Relaxed structures from a DFT study of the reaction Si-Si + NH3 → Si-NH2 + H-Si of one molecule with one Si-Si bond in hydrogenated amorphous silicon, with 10% H (modelled as H12Si108)

They can include metastable forms, forms that only their symmetry keeps from distorting, and reference structures, such as a clean host or a free molecule. Many lattices were held, and may come from another functional. Learned potentials proposed many of the starting structures, and made any amorphous part.

A cell of the film after the reaction (15 H, 1 N and 108 Si atoms), relaxed in r2SCAN+rVV10:
124
Lattice="13.5731 0.2809 -0.1255 0.2768 13.2642 -0.0296 -0.1275 -0.0315 12.9481" pbc="T T T"
Si 2.856 10.116 0.044
Si 12.681 11.532 0.02
H 11.267 1.021 0.145
Si 0.286 1.566 0.091
H 12.315 10.098 0.155
Si 1.461 3.495 0.391
Si 7.236 3.363 0.498
Si 10.728 2.328 0.612
H 12.389 7.9 0.562
H 11.829 3.322 0.72
Si 8.669 8.696 1.029
Si 0.206 7.327 1.143
Si 6.757 7.269 1.088
Si 8.977 12.699 1.179
Si 3.324 2.332 1.276
Si 7.554 10.772 1.321
Si 7.091 1.137 1.375
H 11.814 5.931 1.843
Si 0.79 5.172 1.882
Si 3.049 5.79 1.867
Si 7.361 5.124 1.986
Si 2.862 11.34 2.084
Si 12.709 12.342 2.213
Si 0.115 0.796 2.375
H 11.307 9.573 2.422
Si 2.526 0.463 2.47
Si 10.347 1.942 2.841
Si 10.237 8.586 2.78
Si 3.869 3.931 2.941
Si 10.467 12.862 2.932
Si 11.082 6.409 3.048
Si 5.625 8.088 3.035
Si 1.016 8.539 2.976
Si 3.275 7.665 3.184
Si 0.862 10.825 3.27
Si 6.461 10.258 3.372
Si 9.21 5.191 3.486
Si 6.472 0.766 3.602
Si 12.501 2.465 3.747
Si 5.9 4.596 3.748
Si 4.361 11.056 3.842
Si 0.192 4.195 4.029
Si 4.249 0.094 4.124
Si 9.043 3.023 4.422
Si 8.716 12.8 4.578
Si 6.756 2.751 4.803
Si 6.259 6.666 4.803
Si 2.453 4.103 4.854
Si 12.495 6.178 4.918
Si 0.487 7.562 4.997
Si 9.447 8.925 4.973
Si 8.547 6.693 5.14
Si 2.578 6.554 5.167
Si 7.844 10.657 5.249
Si 1.125 11.145 5.612
Si 9.593 1.211 5.86
Si 11.934 1.506 5.864
Si 3.387 10.38 5.874
Si 4.34 0.636 6.378
Si 13.547 9.553 6.381
Si 11.235 9.052 6.528
Si 3.442 8.131 6.644
Si 3.054 2.653 6.659
Si 0.36 13.12 6.747
Si 5.482 7.219 6.897
Si 6.17 1.997 7.01
Si 11.561 6.761 7.029
Si 9.356 5.984 7.192
Si 6.754 10.806 7.411
Si 4.505 11.746 7.443
H 7.098 4.882 7.712
Si 1.362 1.62 7.804
Si 8.382 1.813 7.751
Si 11.529 2.691 7.893
H 2.518 5.562 8.039
Si 9.516 3.846 8.242
Si 4.627 3.3 8.269
Si 5.773 5.341 8.261
Si 6.485 8.67 8.38
Si 10.128 9.569 8.524
Si 8.618 7.713 8.609
Si 0.655 8.669 8.716
Si 2.843 7.793 8.847
Si 13.381 12.865 8.832
N 2.694 6.047 8.921
Si 8.548 11.33 8.857
Si 13.502 3.226 8.988
Si 12.724 7.221 9.099
Si 8.905 0.301 9.429
H 3.427 5.55 9.42
Si 3.217 11.6 9.44
Si 11.233 0.925 9.523
Si 1.632 0.296 9.669
Si 0.961 10.728 9.733
Si 0.212 5.034 10.131
Si 4.798 8.522 10.165
Si 11.287 8.702 10.385
Si 9.741 4.545 10.505
Si 6.446 5.594 10.526
Si 3.92 2.986 10.579
Si 8.558 6.537 10.61
Si 7.549 1.439 11.019
Si 12.486 2.293 10.97
H 12.276 9.624 11.007
Si 8.24 10.463 11.026
Si 11.943 4.554 11.243
H 1.116 8.194 11.222
Si 6.137 3.421 11.273
Si 4.304 10.514 11.269
Si 2.161 4.476 11.408
H 9.37 11.245 11.626
Si 9.292 8.419 11.732
Si 1.752 0.244 11.965
Si 5.332 7.014 11.959
Si 1.065 11.338 12.004
Si 8.953 2.969 12.105
H 11.54 12.139 12.078
Si 3.871 1.236 12.179
Si 6.352 11.191 12.215
Si 5.994 0.256 12.381
H 11.866 5.119 12.624
Si 3.23 6.225 12.554
Si 1.725 7.984 12.582
H 9.474 12.738 12.779

A cell of the film with the gas or its products, at a minimum along the reaction's path (15 H, 1 N and 108 Si atoms), relaxed in r2SCAN+rVV10:
124
Lattice="13.0923 -0.1068 0.4186 -0.1023 13.1515 -0.1951 0.4196 -0.1973 13.6696" pbc="T T T"
Si 6.339 7.13 0.099
H 6.875 0.472 0.415
Si 9.139 2.652 0.392
H 3.419 3.3 0.414
Si 2.004 6.011 0.378
Si 8.781 10.159 0.541
Si 12.2 4.719 0.6
Si 4.459 8.516 0.61
Si 4.899 10.818 0.623
Si 9.467 12.309 1.107
Si 11.308 2.691 1.362
Si 3.505 4.389 1.438
Si 5.829 5.072 1.379
Si 0.084 6.339 1.704
Si 3.048 11.773 1.685
Si 11.727 12.354 1.713
Si 6.787 10.599 1.817
Si 7.815 3.868 1.874
Si 12.872 10.211 1.927
Si 9.245 5.784 2.019
Si 7.767 7.54 1.981
Si 9.619 8.95 2.328
Si 11.833 8.212 2.603
Si 4.253 7.958 2.885
Si 8.025 12.173 2.895
Si 3.259 0.651 3.129
Si 1.411 10.803 3.104
Si 6.053 6.544 3.178
Si 2.746 3.035 3.32
Si 11.626 2.566 3.699
Si 5.788 9.52 3.699
Si 12.081 0.241 4.037
Si 0.713 6.006 3.969
Si 1.161 12.983 3.957
Si 7.742 2.947 4.056
Si 9.212 10.536 4.064
Si 0.538 3.637 4.211
Si 9.966 6.005 4.335
Si 7.308 0.674 4.48
Si 2.688 7.361 4.524
Si 4.99 0.149 4.786
Si 11.919 7.3 4.787
Si 9.864 3.722 4.854
Si 1.541 9.354 4.965
Si 7.65 9.187 5.163
Si 10.586 12.052 5.236
Si 4.865 11.034 5.257
Si 3.772 3.327 5.411
Si 6.136 3.83 5.501
Si 6.298 6.122 5.456
Si 8.448 7.109 5.858
Si 1.933 12.803 6.137
Si 8.733 0.05 6.265
Si 4.237 6.875 6.385
Si 2.826 10.67 6.36
Si 3.838 1.211 6.502
Si 12.613 8.766 6.511
Si 6.351 10.169 6.833
Si 12.873 3.359 6.929
Si 3.084 4.915 7.029
Si 11.581 10.888 7.027
Si 10.511 3.537 7.08
Si 6.919 3.217 7.624
Si 8.934 1.908 7.67
Si 7.851 11.685 7.673
Si 0.837 5.235 7.756
Si 13.169 12.466 7.874
Si 5.367 8.319 7.985
Si 9.175 7.917 8.088
Si 9.614 10.273 8.24
Si 5.131 1.903 8.34
Si 13.037 1.582 8.434
Si 12.972 7.268 8.383
Si 2.415 10.166 8.668
H 4.496 6.27 8.765
H 7.442 12.528 8.827
Si 3.608 3.566 8.87
Si 10.262 4.701 9.128
Si 7.2 7.25 9.195
H 5.251 12.029 9.315
H 5.442 0.952 9.439
Si 1.641 2.455 9.447
Si 6.769 4.93 9.361
Si 10.866 6.915 9.445
Si 1.016 11.871 9.45
Si 1.321 8.255 9.603
Si 4.242 9.265 9.759
Si 9.167 1.584 9.953
Si 0.72 4.498 10.133
Si 4.509 5.38 10.06
Si 11.506 1.565 10.193
H 7.043 10.809 10.423
Si 5.569 11.035 10.376
H 3.644 0.312 10.475
Si 8.527 3.869 10.493
Si 9.958 10.769 10.496
Si 2.184 0.566 10.665
Si 11.596 3.761 10.809
Si 3.298 7.378 10.8
Si 12.243 11.049 11.078
Si 9.352 -0.218 11.474
H 5.304 3.493 11.594
Si 7.287 7.869 11.567
H 6.222 8.913 11.73
N 4.784 4.347 11.819
Si 13.015 8.957 11.816
Si 11.07 7.552 11.872
Si 11.675 0.039 12.019
Si 9.287 9.064 12.029
H 3.916 4.061 12.29
Si 9.861 4.07 12.397
Si 1.373 4.493 12.41
Si 4.78 11.81 12.396
H 2.028 3.146 12.509
H 5.348 4.866 12.505
H 5.19 0.104 12.833
Si 1.873 0.551 12.952
Si 2.985 7.835 13.072
Si 1.351 9.54 13.208
Si 2.56 11.565 13.159
Si 8.714 0.339 13.607
Si 10.802 5.82 13.571
H 2.871 1.379 13.691
Si 12.759 0.658 13.997

A cell of the film with the gas or its products, at a minimum along the reaction's path (15 H, 1 N and 108 Si atoms), relaxed in r2SCAN+rVV10:
124
Lattice="13.0923 -0.1068 0.4186 -0.1023 13.1515 -0.1951 0.4196 -0.1973 13.6696" pbc="T T T"
H 3.415 3.353 0.283
Si 1.972 6.049 0.28
H 6.858 0.536 0.387
Si 9.117 2.701 0.386
Si 12.168 4.77 0.543
Si 8.725 10.197 0.502
Si 4.394 8.553 0.566
Si 4.842 10.859 0.594
Si 9.431 12.335 1.08
Si 11.284 2.749 1.339
Si 3.477 4.431 1.322
Si 5.779 5.127 1.32
Si 0.071 6.396 1.644
Si 3.004 11.837 1.657
Si 11.695 12.388 1.671
Si 7.763 3.922 1.848
Si 6.736 10.653 1.779
Si 7.714 7.591 1.941
Si 12.854 10.242 1.872
Si 9.196 5.838 1.987
Si 9.575 8.996 2.287
Si 11.795 8.254 2.544
Si 4.192 8.001 2.862
Si 7.97 12.23 2.858
Si 3.212 0.72 3.111
Si 5.999 6.587 3.135
Si 1.37 10.853 3.068
Si 2.716 3.122 3.282
Si 11.583 2.617 3.671
Si 5.731 9.575 3.656
Si 0.669 6.065 3.925
Si 1.111 13.036 3.918
Si 12.034 0.288 3.994
Si 7.691 3.007 4.032
Si 9.167 10.593 4.019
Si 0.49 3.698 4.178
Si 9.918 6.053 4.301
Si 7.259 0.733 4.45
Si 2.645 7.417 4.533
Si 11.87 7.355 4.731
Si 4.939 0.216 4.772
Si 9.817 3.771 4.831
Si 1.486 9.412 4.939
Si 7.61 9.236 5.106
Si 4.805 11.095 5.215
Si 10.529 12.113 5.199
Si 3.729 3.421 5.404
Si 6.256 6.184 5.419
Si 6.091 3.894 5.488
Si 8.403 7.164 5.828
Si 1.865 12.879 6.104
Si 8.686 0.126 6.24
Si 2.764 10.748 6.322
Si 4.219 6.939 6.395
Si 3.772 1.289 6.48
Si 12.546 8.821 6.462
Si 6.326 10.242 6.765
Si 12.799 3.435 6.896
Si 11.517 10.94 6.987
Si 10.442 3.644 7.069
Si 3.057 4.988 7.082
Si 8.876 1.994 7.644
Si 6.852 3.302 7.622
Si 7.806 11.754 7.639
Si 0.777 5.299 7.732
Si 13.096 12.531 7.836
Si 5.345 8.435 7.941
Si 9.109 7.967 8.065
Si 9.553 10.325 8.208
Si 5.058 1.991 8.323
Si 12.886 7.322 8.332
Si 12.934 1.645 8.392
Si 2.341 10.246 8.622
H 7.372 12.587 8.79
Si 3.529 3.629 8.941
Si 10.001 4.764 9.121
Si 7.123 7.318 9.184
H 5.201 12.109 9.296
H 5.386 1.027 9.41
Si 1.531 2.514 9.415
Si 6.665 5.01 9.372
Si 10.791 6.937 9.405
Si 0.941 11.942 9.415
Si 1.228 8.338 9.528
Si 4.183 9.36 9.69
Si 9.083 1.632 9.927
Si 0.589 4.561 10.091
Si 11.414 1.633 10.165
Si 4.41 5.296 10.341
H 3.567 0.391 10.42
H 6.985 10.863 10.383
Si 5.515 11.109 10.352
Si 9.898 10.81 10.464
Si 2.107 0.635 10.632
Si 3.224 7.439 10.631
Si 8.199 3.779 10.672
Si 11.443 3.846 10.725
Si 12.177 11.108 11.046
H 6.037 2.324 11.265
Si 9.292 -0.18 11.431
Si 7.211 7.944 11.547
H 6.158 9 11.716
H 4.515 4.833 11.775
Si 11.012 7.588 11.829
Si 12.949 9.013 11.773
N 6.661 2.873 11.866
Si 11.614 0.103 11.984
Si 9.231 9.103 11.992
H 6.083 3.586 12.323
Si 1.338 4.519 12.341
H 1.96 3.164 12.434
Si 9.777 4.108 12.369
Si 4.732 11.869 12.377
H 7.01 2.243 12.595
H 5.154 0.161 12.825
Si 1.818 0.606 12.919
Si 2.967 7.855 12.952
Si 1.334 9.575 13.137
Si 2.511 11.623 13.127
Si 10.746 5.855 13.535
Si 8.704 0.379 13.582
H 2.815 1.432 13.66
Si 6.701 6.976 13.729
Si 12.704 0.708 13.965

A cell of the film after the reaction (15 H, 1 N and 108 Si atoms), relaxed in r2SCAN+rVV10:
124
Lattice="13.0923 -0.1068 0.4186 -0.1023 13.1515 -0.1951 0.4196 -0.1973 13.6696" pbc="T T T"
Si 2.02 6.05 0.333
H 6.851 0.548 0.405
Si 9.14 2.705 0.382
H 3.388 3.347 0.361
Si 8.742 10.191 0.519
Si 12.224 4.772 0.572
Si 4.417 8.545 0.618
Si 4.869 10.842 0.643
Si 9.432 12.345 1.07
Si 5.822 5.099 1.325
Si 11.311 2.755 1.353
Si 3.517 4.435 1.38
Si 0.109 6.396 1.683
Si 3.019 11.825 1.674
Si 11.692 12.396 1.687
Si 6.765 10.634 1.817
Si 7.805 3.916 1.855
Si 12.844 10.256 1.908
Si 9.227 5.837 2.002
Si 7.733 7.582 1.966
Si 9.598 8.983 2.3
Si 11.818 8.248 2.572
Si 4.231 7.97 2.908
Si 8.006 12.217 2.873
Si 3.236 0.718 3.106
Si 1.385 10.844 3.082
Si 6.033 6.546 3.159
Si 2.769 3.132 3.333
Si 11.63 2.616 3.688
Si 5.77 9.546 3.69
Si 1.131 13.034 3.911
Si 12.051 0.283 4.012
Si 7.74 2.994 4.041
Si 0.705 6.057 3.96
Si 9.197 10.574 4.032
Si 0.544 3.691 4.201
Si 9.95 6.05 4.318
Si 7.293 0.72 4.462
Si 2.678 7.398 4.577
Si 4.969 0.188 4.739
Si 9.866 3.769 4.838
Si 11.9 7.343 4.756
Si 1.515 9.399 4.949
Si 7.644 9.224 5.14
Si 4.842 11.078 5.23
Si 10.565 12.081 5.212
Si 6.295 6.167 5.45
Si 3.784 3.418 5.459
Si 6.15 3.875 5.511
Si 8.434 7.147 5.851
Si 1.88 12.871 6.093
Si 8.725 0.086 6.244
Si 2.787 10.753 6.313
Si 3.806 1.251 6.437
Si 4.262 6.926 6.438
Si 12.582 8.806 6.48
Si 6.35 10.222 6.8
Si 12.907 3.43 6.923
Si 11.531 10.91 7.015
Si 10.543 3.584 7.056
Si 3.177 4.967 7.208
Si 8.969 1.942 7.642
Si 6.933 3.203 7.613
Si 7.841 11.732 7.66
Si 0.876 5.295 7.797
Si 13.117 12.517 7.837
Si 5.356 8.421 7.995
Si 9.089 7.902 8.115
Si 5.135 1.848 8.24
Si 9.563 10.279 8.243
Si 13.032 1.633 8.406
Si 12.942 7.32 8.35
Si 2.354 10.305 8.611
H 7.438 12.575 8.815
Si 3.677 3.487 8.986
Si 10.335 4.739 9.108
Si 7.081 7.213 9.238
H 5.447 0.848 9.289
Si 1.653 2.458 9.412
Si 6.785 4.842 9.399
Si 10.845 6.961 9.429
Si 0.947 11.966 9.433
H 5.333 12.196 9.392
Si 1.19 8.443 9.549
Si 4.204 9.47 9.69
Si 9.198 1.627 9.923
Si 0.769 4.513 10.133
Si 11.524 1.624 10.182
H 3.756 6.423 10.222
Si 5.583 11.149 10.41
H 3.622 0.303 10.468
Si 8.618 3.909 10.452
H 7.04 10.838 10.456
Si 9.906 10.818 10.49
Si 2.171 0.605 10.668
Si 3.127 7.686 10.711
Si 11.644 3.815 10.812
Si 5.014 4.13 10.797
Si 12.184 11.133 11.07
H 5.95 1.956 11.249
Si 9.329 -0.157 11.461
Si 7.215 7.904 11.578
N 5.628 2.797 11.72
H 6.144 8.946 11.71
H 4.544 5.09 11.833
Si 12.937 9.055 11.81
Si 11.028 7.599 11.855
Si 11.649 0.116 12.013
Si 9.225 9.097 12.007
Si 9.889 4.113 12.385
Si 1.421 4.506 12.4
Si 4.758 11.853 12.434
H 2.024 3.144 12.52
H 5.132 2.547 12.572
H 5.161 0.137 12.92
Si 1.856 0.598 12.95
Si 2.959 7.888 13.04
Si 1.315 9.588 13.185
Si 2.527 11.607 13.15
Si 8.688 0.406 13.592
Si 10.809 5.869 13.567
H 2.861 1.41 13.696
Si 6.716 6.956 13.762
Si 12.742 0.712 13.991

A cell of the film with the gas or its products, at a minimum along the reaction's path (15 H, 1 N and 108 Si atoms), relaxed in r2SCAN+rVV10:
124
Lattice="12.8895 0.1706 -0.2173 0.1676 13.565 -0.2378 -0.2162 -0.2357 13.3633" pbc="T T T"
H 11.987 3.509 -0.255
Si 12.374 2.074 -0.163
Si 3.972 8.941 0.066
Si 4.761 13.222 0.146
Si 11.479 10.67 0.174
Si 6.182 6.153 0.348
Si 8.454 5.301 0.56
H 11.04 7.126 0.602
Si 9.56 7.355 0.639
Si 0.854 11.077 0.652
H 11.244 13.474 1.017
Si 3.147 3.359 1.153
H 1.837 4.081 1.18
Si 7.175 9.921 1.172
Si 8.526 13.327 1.189
Si 6.527 12.135 1.299
Si 5.651 8.173 1.477
Si 7.089 1.82 1.702
Si 11.97 0.98 1.826
Si 4.773 4.943 1.775
Si 2.709 9.973 1.773
Si 3.152 13.354 1.861
Si 0.923 12.846 2.136
Si 9.055 9.054 2.242
Si 8.159 3.777 2.317
Si 10.846 10.548 2.487
Si 3.353 1.844 2.942
H 10.972 6.63 2.911
Si 9.637 12.587 3.135
H 12.837 4.73 3.234
Si 3.867 11.593 3.201
Si 3.526 6.149 3.294
Si 2.476 8.188 3.365
Si 6.407 4.747 3.501
Si 5.974 12.575 3.51
Si 5.571 1.44 3.59
Si 10.684 1.037 3.738
Si 4.877 8.148 3.729
Si 9.337 2.87 4.106
Si 10.509 6.757 4.326
Si 8.622 8.165 4.351
Si 12.365 10.366 4.36
Si 0.636 12.256 4.429
Si 6.658 6.895 4.566
Si 7.946 12.011 4.691
Si 0.437 4.63 4.866
Si 2.76 4.684 5.05
Si 2.65 2.232 5.133
Si 5.896 3.229 5.206
Si 1.047 8.408 5.219
Si 2.803 11.91 5.213
Si 10.095 4.698 5.305
Si 12.137 0.68 5.449
Si 12.487 6.825 5.548
Si 7.882 2.183 5.809
Si 8.6 10.045 5.825
Si 0.455 2.549 5.971
H 11.245 4.218 6.134
Si 10.905 10.706 6.171
Si 7.54 0.038 6.624
Si 3.287 0.34 6.587
Si 6.839 6.396 6.829
Si 3.3 10.377 6.891
Si 11.35 12.94 6.878
Si 2.71 8.102 7.009
Si 8.862 5.282 7.144
Si 3.268 5.701 7.13
Si 5.402 4.635 7.179
H 3.086 3.212 7.297
Si 5.576 13.475 7.403
H 4.463 2.377 7.553
Si 8.416 3.138 7.826
Si 12.061 7.336 7.836
Si 12.092 9.675 7.891
Si 7.37 10.089 7.89
N 3.58 2.642 7.986
Si 5.255 11.225 8.016
Si 9.393 13.351 8.03
Si 1.266 10.713 8.171
Si 0.714 2.906 8.313
Si 0.333 12.801 8.543
Si 1.916 0.879 8.575
Si 6.676 7.951 8.582
H 3.791 3.214 8.803
Si 10.162 6.265 8.767
Si 6.407 3.367 8.949
Si 1.99 4.801 9.053
Si 9.747 1.879 9.212
Si 8.935 11.334 9.256
Si 2.56 8.002 9.415
Si 11.82 2.966 9.62
Si 5.544 1.179 9.651
Si 0.732 6.61 9.709
Si 8.267 6.943 9.936
Si 11.088 10.465 9.874
Si 4.846 7.612 10.054
Si 2.187 10.127 10.197
Si 4.332 11.009 10.185
Si 12.299 12.479 10.417
Si 7.224 4.881 10.513
Si 3.291 0.965 10.554
Si 10.882 4.95 10.606
H 12.534 2.202 10.696
Si 3.293 4.59 11.181
Si 6.954 0.502 11.429
Si 8.958 1.774 11.374
Si 5.298 5.768 11.426
Si 12.254 6.776 11.412
Si 8.071 11.852 11.356
Si 3.393 12.586 11.544
Si 5.084 9.36 11.569
Si 11.013 8.891 11.676
Si 10.797 0.402 11.949
Si 8.963 4.092 11.868
Si 8.825 8.104 11.897
Si 1.29 11.537 11.869
H 2.352 5.341 12.076
Si 7.261 9.806 12.236
Si 3.604 2.537 12.306
H 0.129 6.305 12.877
Si 9.829 12.329 12.876
H 2.835 7.619 12.958
Si 5.559 1.389 13.127
H 0.723 1.533 13.1

A cell of the film with the gas or its products, at a minimum along the reaction's path (15 H, 1 N and 108 Si atoms), relaxed in r2SCAN+rVV10:
124
Lattice="12.8895 0.1706 -0.2173 0.1676 13.565 -0.2378 -0.2162 -0.2357 13.3633" pbc="T T T"
H 12.021 3.514 -0.245
Si 12.395 2.076 -0.147
Si 3.982 8.951 0.09
Si 11.491 10.671 0.194
Si 4.769 13.229 0.158
Si 6.191 6.154 0.361
Si 8.466 5.308 0.582
H 11.047 7.137 0.625
Si 9.566 7.363 0.658
Si 0.865 11.087 0.67
H 11.255 13.48 1.032
Si 3.156 3.367 1.162
H 1.843 4.081 1.191
Si 7.179 9.923 1.194
Si 8.531 13.332 1.203
Si 6.533 12.138 1.317
Si 5.658 8.172 1.497
Si 7.1 1.828 1.717
Si 11.98 0.987 1.841
Si 4.783 4.947 1.791
Si 2.72 9.987 1.797
Si 3.159 13.359 1.874
Si 0.931 12.855 2.152
Si 8.163 3.788 2.339
Si 9.052 9.05 2.271
Si 10.843 10.55 2.504
Si 3.376 1.849 2.944
H 10.959 6.631 2.933
Si 9.641 12.592 3.149
Si 3.875 11.611 3.227
H 12.801 4.714 3.252
Si 3.518 6.154 3.295
Si 2.484 8.2 3.381
Si 6.409 4.752 3.526
Si 5.984 12.588 3.526
Si 5.593 1.452 3.611
Si 10.688 1.044 3.745
Si 4.882 8.136 3.749
Si 9.354 2.879 4.118
Si 10.503 6.761 4.35
Si 8.609 8.156 4.385
Si 12.365 10.371 4.371
Si 0.633 12.264 4.444
Si 6.645 6.881 4.627
Si 7.952 12.015 4.709
Si 0.429 4.639 4.872
Si 2.631 2.252 5.117
Si 2.752 4.708 5.057
Si 5.927 3.225 5.223
Si 1.041 8.42 5.228
Si 2.799 11.927 5.237
Si 10.088 4.705 5.336
Si 12.133 0.686 5.46
Si 12.486 6.834 5.56
Si 7.914 2.186 5.827
Si 8.598 10.046 5.842
Si 0.447 2.558 5.977
H 11.233 4.23 6.175
Si 10.906 10.705 6.184
Si 7.555 0.046 6.64
Si 3.289 0.367 6.591
Si 6.753 6.287 6.875
Si 3.303 10.392 6.911
Si 11.337 12.944 6.881
Si 2.69 8.128 7.021
Si 3.243 5.767 7.127
Si 8.835 5.289 7.163
H 3.043 3.047 7.271
Si 5.26 4.452 7.251
Si 5.592 13.493 7.42
H 4.397 2.15 7.603
N 3.936 3.052 7.777
Si 8.478 3.124 7.841
Si 12.058 7.336 7.85
Si 12.091 9.674 7.907
Si 7.364 10.071 7.904
Si 5.257 11.235 8.033
Si 9.396 13.349 8.06
Si 1.271 10.702 8.193
Si 0.754 2.904 8.315
Si 1.88 0.828 8.614
Si 6.665 7.913 8.573
Si 0.313 12.777 8.552
H 3.743 3.107 8.783
Si 10.159 6.259 8.779
Si 6.49 3.345 8.988
Si 2.002 4.823 9.043
Si 9.797 1.872 9.238
Si 8.932 11.324 9.273
Si 2.565 8.002 9.437
Si 5.589 1.189 9.676
Si 11.873 2.966 9.652
Si 0.729 6.612 9.725
Si 8.269 6.948 9.949
Si 11.092 10.47 9.89
Si 4.853 7.618 10.076
Si 2.191 10.127 10.222
Si 4.337 11.009 10.2
Si 12.303 12.487 10.442
Si 7.251 4.88 10.544
Si 3.317 0.987 10.557
Si 10.901 4.951 10.619
H 12.612 2.225 10.727
Si 3.305 4.597 11.179
Si 8.973 1.781 11.391
Si 5.312 5.767 11.435
Si 12.262 6.783 11.431
Si 8.086 11.847 11.38
Si 6.975 0.493 11.458
Si 3.409 12.6 11.546
Si 5.094 9.365 11.589
Si 11.023 8.896 11.695
Si 8.991 4.098 11.896
Si 8.834 8.107 11.911
Si 1.302 11.554 11.885
Si 10.806 0.409 11.972
H 2.364 5.352 12.071
Si 3.615 2.552 12.316
Si 7.271 9.807 12.259
H 0.139 6.31 12.894
Si 9.843 12.329 12.898
H 2.836 7.636 12.984
Si 5.57 1.396 13.141
H 0.744 1.518 13.123

A cell of the film with the gas or its products, at a minimum along the reaction's path (15 H, 1 N and 108 Si atoms), relaxed in r2SCAN+rVV10:
124
Lattice="12.8895 0.1706 -0.2173 0.1676 13.565 -0.2378 -0.2162 -0.2357 13.3633" pbc="T T T"
H 11.964 3.521 -0.227
Si 12.358 2.089 -0.122
Si 3.989 8.974 0.122
Si 11.524 10.682 0.204
Si 4.757 13.251 0.179
Si 6.213 6.204 0.359
Si 8.472 5.335 0.584
H 11.076 7.137 0.633
Si 9.597 7.374 0.665
Si 0.888 11.147 0.709
Si 3.211 3.373 1.127
H 11.271 13.478 1.061
H 1.881 4.059 1.172
Si 7.211 9.94 1.188
Si 8.571 13.313 1.185
Si 6.548 12.151 1.289
Si 5.682 8.209 1.514
Si 7.213 1.834 1.594
Si 4.771 5.006 1.749
Si 2.746 10.05 1.82
Si 11.962 1.009 1.874
Si 3.188 13.453 1.933
Si 0.954 12.919 2.2
Si 8.157 3.806 2.333
Si 9.087 9.067 2.27
Si 10.877 10.563 2.517
H 10.964 6.577 2.93
Si 3.478 1.948 2.953
Si 9.647 12.592 3.156
H 12.791 4.637 3.302
Si 3.518 6.224 3.252
Si 3.865 11.675 3.268
Si 5.697 1.371 3.39
Si 2.501 8.264 3.391
Si 6.376 4.772 3.49
Si 6.012 12.554 3.509
Si 10.652 1.053 3.772
Si 4.904 8.176 3.76
Si 9.27 2.864 4.144
Si 10.525 6.726 4.351
Si 8.648 8.156 4.37
Si 12.397 10.397 4.39
Si 0.666 12.303 4.487
Si 6.67 6.905 4.599
Si 7.962 11.992 4.71
Si 0.475 4.601 4.896
Si 2.786 4.764 4.99
Si 5.806 3.338 5.239
Si 1.067 8.431 5.249
Si 3.563 2.51 5.309
Si 10.072 4.677 5.336
Si 2.833 12.037 5.298
Si 12.1 0.694 5.487
Si 12.521 6.817 5.551
H 1.71 2.053 5.696
Si 7.734 2.137 5.772
Si 8.622 10.031 5.849
Si 0.325 2.6 6.131
H 11.237 4.169 6.14
Si 10.924 10.688 6.199
Si 7.506 0.004 6.651
Si 3.35 0.53 6.804
Si 6.875 6.459 6.881
Si 3.31 10.412 6.895
Si 11.324 12.93 6.897
Si 2.735 8.122 7.036
Si 3.276 5.705 7.112
N 3.632 2.417 7.237
Si 5.422 4.741 7.232
Si 8.851 5.257 7.181
Si 5.582 13.421 7.49
H 4.558 2.548 7.654
Si 8.311 3.115 7.812
Si 12.085 7.304 7.849
H 2.97 2.9 7.855
Si 12.107 9.649 7.923
Si 7.411 10.102 7.92
Si 9.381 13.361 8.047
Si 5.273 11.188 8.067
Si 1.282 10.69 8.212
Si 0.712 2.888 8.425
Si 6.723 7.993 8.635
Si 0.266 12.734 8.597
Si 1.795 0.773 8.693
Si 10.182 6.233 8.787
Si 6.331 3.384 8.979
Si 2.091 4.756 9.05
Si 9.716 1.907 9.189
Si 8.958 11.343 9.274
Si 2.576 8 9.438
Si 5.511 1.193 9.662
Si 11.795 2.968 9.687
Si 0.777 6.557 9.702
Si 11.1 10.454 9.903
Si 8.302 6.945 9.962
Si 4.869 7.64 10.07
Si 4.334 11.002 10.228
Si 2.19 10.116 10.251
Si 7.233 4.89 10.527
Si 12.287 12.463 10.484
Si 3.272 0.995 10.575
Si 10.888 4.953 10.657
H 12.433 2.151 10.77
Si 3.35 4.595 11.171
Si 6.953 0.507 11.414
Si 8.956 1.779 11.368
Si 5.325 5.804 11.444
Si 12.3 6.765 11.418
Si 8.082 11.857 11.362
Si 5.097 9.364 11.613
Si 3.41 12.61 11.563
Si 11.059 8.888 11.704
Si 8.959 4.093 11.894
Si 8.865 8.112 11.922
Si 1.31 11.562 11.907
Si 10.788 0.413 11.983
H 2.38 5.326 12.053
Si 7.286 9.808 12.248
Si 3.645 2.561 12.299
H 0.168 6.295 12.887
Si 9.846 12.307 12.884
H 2.843 7.65 13.037
Si 5.58 1.379 13.111
H 0.707 1.551 13.138
